Relaxed structures: R-3m GeSb2Te4(0001) on Pmn21 Cu2CdSiS4(010)

6 cells of GeSb2Te4(0001) on 2 of Cu2CdSiS4(010), with [10-10] along [100]; the film is strained by +2.7% and −2.6% in the plane and +0.1% along its normal. The learned potential PET-MAD placed the film on the substrate, for up to three pairs of terminations. DFT then relaxed up to 6 Å on each side of the interface, with the rest of the substrate held and the rest of the film rigid, and the same atoms of each slab alone.

The interface (16 Cd, 32 Cu, 12 Ge, 64 S, 24 Sb, 16 Si and 48 Te atoms), relaxed in r2SCAN+rVV10:
212
Lattice="0 7.5793 0 -12.447 0 0 0 0 64.8" pbc="T T F"
S -11.631 1.709 6.845
S -5.407 1.709 6.845
S -11.627 5.879 6.843
S -5.404 5.879 6.843
Cu -9.551 1.845 7.585
Cu -3.327 1.845 7.585
Cu -9.55 5.731 7.59
Cu -3.327 5.731 7.59
S -8.306 7.578 7.593
S -2.083 7.578 7.593
Si -12.382 0.003 7.864
Si -6.158 0.003 7.864
Cd -12.331 3.796 8.098
Cd -6.108 3.796 8.098
S -8.683 3.788 8.253
S -2.46 3.788 8.253
S -11.865 0.005 9.971
Cd -9.312 0.001 10.002
S -5.641 0.005 9.971
Cd -3.089 0.001 10.002
Si -9.292 3.791 10.31
Si -3.068 3.791 10.31
S -11.422 3.792 10.479
S -5.199 3.792 10.479
Cu -12.436 1.859 11.16
Cu -6.212 1.859 11.16
Cu -12.437 5.728 11.158
Cu -6.214 5.728 11.158
S -8.486 2.068 11.29
S -2.263 2.068 11.29
S -8.487 5.515 11.288
S -2.263 5.515 11.288
S -11.607 1.698 13.311
S -5.383 1.698 13.311
S -11.607 5.881 13.311
S -5.383 5.881 13.311
Cu -9.338 1.911 13.42
Cu -3.114 1.911 13.42
Cu -9.338 5.668 13.42
Cu -3.114 5.668 13.42
S -8.313 0 14.151
S -2.09 0 14.151
Si -12.405 0 14.336
Si -6.181 0 14.336
Cd -12.428 3.79 14.524
Cd -6.205 3.79 14.524
S -8.74 3.79 14.595
S -2.517 3.79 14.595
S -11.852 0 16.405
S -5.629 0 16.405
Cd -9.317 0 16.476
Cd -3.093 0 16.476
Si -9.293 3.79 16.664
Si -3.07 3.79 16.664
S -11.425 3.79 16.849
S -5.202 3.79 16.849
Cu -6.226 1.879 17.58
Cu -0.003 1.879 17.58
Cu -6.226 5.7 17.58
Cu -0.003 5.7 17.58
S -8.495 2.091 17.689
S -2.271 2.091 17.689
S -8.495 5.488 17.689
S -2.271 5.488 17.689
S -11.607 1.698 19.726
S -5.383 1.698 19.726
S -11.607 5.881 19.726
S -5.383 5.881 19.726
Cu -9.338 1.911 19.835
Cu -3.114 1.911 19.835
Cu -9.338 5.668 19.835
Cu -3.114 5.668 19.835
S -8.313 0 20.566
S -2.09 0 20.566
Si -12.405 0 20.751
Si -6.181 0 20.751
Cd -12.428 3.79 20.939
Cd -6.205 3.79 20.939
S -8.74 3.79 21.01
S -2.517 3.79 21.01
S -11.852 0 22.82
S -5.629 0 22.82
Cd -9.317 0 22.891
Cd -3.093 0 22.891
Si -9.293 3.79 23.079
Si -3.07 3.79 23.079
S -11.425 3.79 23.264
S -5.202 3.79 23.264
Cu -6.226 1.879 23.995
Cu -0.003 1.879 23.995
Cu -6.226 5.7 23.995
Cu -0.003 5.7 23.995
S -8.495 2.091 24.104
S -2.271 2.091 24.104
S -8.495 5.488 24.104
S -2.271 5.488 24.104
S -11.614 1.718 26.142
S -5.384 1.721 26.134
S -11.615 5.871 26.142
S -5.384 5.868 26.134
Cu -9.344 1.916 26.248
Cu -3.115 1.916 26.249
Cu -9.344 5.672 26.246
Cu -3.114 5.67 26.248
S -8.311 0.004 26.943
S -2.103 0.004 26.975
Si -12.42 0.005 27.136
Si -6.182 0.005 27.126
Cd -12.44 3.795 27.401
S -8.762 3.795 27.401
Cd -6.218 3.794 27.391
S -2.537 3.793 27.414
S -11.829 0.009 29.209
S -5.582 0.007 29.195
Cd -9.282 0.018 29.288
Cd -3.029 0.022 29.347
Si -9.262 3.803 29.496
Si -3.046 3.803 29.509
S -11.415 3.8 29.776
S -5.205 3.795 29.766
Cu -6.406 1.945 29.925
Cu -0.191 1.962 29.931
Cu -6.405 5.643 29.916
Cu -0.192 5.635 29.93
S -8.531 2.084 30.513
S -8.53 5.526 30.506
S -2.309 2.112 30.565
S -2.313 5.502 30.551
Te -10.601 0.043 33.429
Te -6.425 0.046 33.412
Te -2.278 0.03 33.51
Te -4.372 3.841 33.486
Te -0.202 3.838 33.475
Te -8.505 3.826 33.562
Sb -8.509 1.332 35.151
Sb -4.369 1.344 35.164
Sb -0.201 1.338 35.168
Sb -10.592 5.134 35.192
Sb -6.426 5.131 35.199
Sb -2.284 5.118 35.176
Te -10.575 2.65 37.172
Te -2.289 2.634 37.175
Te -6.44 2.652 37.168
Te -8.51 6.431 37.196
Te -4.353 6.448 37.188
Te -0.217 6.45 37.189
Ge -10.583 0.178 38.866
Ge -6.434 0.178 38.866
Ge -2.285 0.178 38.866
Ge -8.508 3.967 38.866
Ge -4.359 3.967 38.866
Ge -0.21 3.967 38.866
Te -8.51 1.451 40.555
Te -4.361 1.451 40.555
Te -0.212 1.451 40.555
Te -10.584 5.24 40.555
Te -6.435 5.24 40.555
Te -2.286 5.24 40.555
Sb -10.582 2.737 42.568
Sb -6.433 2.737 42.568
Sb -2.284 2.737 42.568
Sb -8.508 6.526 42.568
Sb -4.359 6.526 42.568
Sb -0.209 6.526 42.568
Te -10.581 0.227 44.268
Te -6.432 0.227 44.268
Te -2.283 0.227 44.268
Te -8.507 4.016 44.268
Te -4.358 4.016 44.268
Te -0.209 4.016 44.268
Te -8.508 1.38 47.239
Te -4.359 1.38 47.239
Te -0.21 1.38 47.239
Te -10.583 5.17 47.239
Te -6.434 5.17 47.239
Te -2.285 5.17 47.239
Sb -10.582 2.666 48.934
Sb -6.433 2.666 48.934
Sb -2.284 2.666 48.934
Sb -8.508 6.455 48.934
Sb -4.359 6.455 48.934
Sb -0.209 6.455 48.934
Te -10.582 0.159 50.947
Te -6.433 0.159 50.947
Te -2.284 0.159 50.947
Te -8.508 3.949 50.947
Te -4.359 3.949 50.947
Te -0.21 3.949 50.947
Ge -8.508 1.441 52.635
Ge -4.359 1.441 52.635
Ge -0.21 1.441 52.635
Ge -10.583 5.23 52.635
Ge -6.434 5.23 52.635
Ge -2.285 5.23 52.635
Te -10.582 2.769 54.291
Te -6.433 2.769 54.291
Te -2.284 2.769 54.291
Te -8.507 6.559 54.291
Te -4.358 6.559 54.291
Te -0.209 6.559 54.291
Sb -10.577 0.3 56.305
Sb -6.428 0.3 56.305
Sb -2.279 0.3 56.305
Sb -8.503 4.089 56.305
Sb -4.354 4.089 56.305
Sb -0.205 4.089 56.305
Te -8.506 1.598 58.002
Te -4.357 1.598 58.002
Te -0.207 1.598 58.002
Te -10.58 5.388 58.002
Te -6.431 5.388 58.002
Te -2.282 5.388 58.002

The strained slab of R-3m GeSb2Te4(0001) alone (12 Ge, 24 Sb and 48 Te atoms), relaxed in r2SCAN+rVV10:
84
Lattice="0 7.5793 0 -12.447 0 0 0 0 38.4" pbc="T T F"
Te -10.587 0.053 6.934
Te -6.438 0.053 6.932
Te -2.29 0.052 6.934
Te -8.512 3.842 6.933
Te -4.364 3.843 6.933
Te -0.215 3.843 6.935
Sb -8.511 1.339 8.628
Sb -4.364 1.34 8.627
Sb -0.215 1.338 8.627
Sb -10.586 5.128 8.628
Sb -6.438 5.129 8.628
Sb -2.29 5.128 8.629
Te -10.587 2.666 10.634
Te -6.438 2.667 10.634
Te -2.29 2.667 10.634
Te -8.513 6.456 10.635
Te -4.364 6.456 10.634
Te -0.216 6.456 10.634
Ge -10.587 0.197 12.314
Ge -6.438 0.197 12.314
Ge -2.289 0.197 12.314
Ge -8.512 3.986 12.314
Ge -4.363 3.986 12.314
Ge -0.214 3.986 12.314
Te -8.514 1.47 14.004
Te -4.365 1.47 14.004
Te -0.216 1.47 14.004
Te -10.588 5.259 14.004
Te -6.439 5.259 14.004
Te -2.29 5.259 14.004
Sb -10.586 2.756 16.016
Sb -6.437 2.756 16.016
Sb -2.288 2.756 16.016
Sb -8.511 6.546 16.016
Sb -4.362 6.546 16.016
Sb -0.213 6.546 16.016
Te -10.585 0.246 17.716
Te -6.436 0.246 17.716
Te -2.287 0.246 17.716
Te -8.511 4.035 17.716
Te -4.362 4.035 17.716
Te -0.213 4.035 17.716
Te -8.512 1.4 20.687
Te -4.363 1.4 20.687
Te -0.214 1.4 20.687
Te -10.587 5.189 20.687
Te -6.438 5.189 20.687
Te -2.289 5.189 20.687
Sb -10.586 2.685 22.383
Sb -6.437 2.685 22.383
Sb -2.288 2.685 22.383
Sb -8.511 6.474 22.383
Sb -4.362 6.474 22.383
Sb -0.213 6.474 22.383
Te -10.586 0.178 24.395
Te -6.437 0.178 24.395
Te -2.288 0.178 24.395
Te -8.512 3.968 24.395
Te -4.363 3.968 24.395
Te -0.214 3.968 24.395
Ge -8.512 1.46 26.084
Ge -4.363 1.46 26.084
Ge -0.214 1.46 26.084
Ge -10.587 5.25 26.084
Ge -6.438 5.25 26.084
Ge -2.289 5.25 26.084
Te -10.586 2.789 27.739
Te -6.437 2.789 27.739
Te -2.288 2.789 27.739
Te -8.511 6.578 27.739
Te -4.362 6.578 27.739
Te -0.213 6.578 27.739
Sb -10.581 0.319 29.753
Sb -6.432 0.319 29.753
Sb -2.283 0.319 29.753
Sb -8.507 4.109 29.753
Sb -4.358 4.109 29.753
Sb -0.209 4.109 29.753
Te -8.509 1.618 31.45
Te -4.36 1.618 31.45
Te -0.211 1.618 31.45
Te -10.584 5.407 31.45
Te -6.435 5.407 31.45
Te -2.286 5.407 31.45
